Relaxed structures from a DFT study of gaseous Cr(CO)2; name: dicarbonylchromium

They can include metastable forms and fragments. An ion may have rearranged or come apart. Learned potentials proposed many of the starting structures.

The neutral form of Cr(CO)2 (2 C, 1 Cr and 2 O atoms, quintet), relaxed in ωB97X-D3(BJ):
5
pbc="F F F"
Cr -0.008 0.001 -0.003
C 1.877 -0.159 0.682
O 2.939 -0.249 1.068
C -1.86 0.158 -0.676
O -2.948 0.25 -1.071

The cation of Cr(CO)2 (2 C, 1 Cr and 2 O atoms, charge +1, sextet), relaxed in ωB97X-D3(BJ):
5
pbc="F F F"
Cr 0 0.001 0.001
C 2.049 -0.182 0.742
O 3.094 -0.275 1.12
C -2.049 0.182 -0.741
O -3.094 0.274 -1.121

The anion of Cr(CO)2 (2 C, 1 Cr and 2 O atoms, charge -1, quartet), relaxed in ωB97X-D3(BJ):
5
pbc="F F F"
Cr 0 0 0
C 1.871 -0.147 0.672
O 2.984 -0.234 1.072
C -1.871 0.147 -0.672
O -2.984 0.234 -1.072
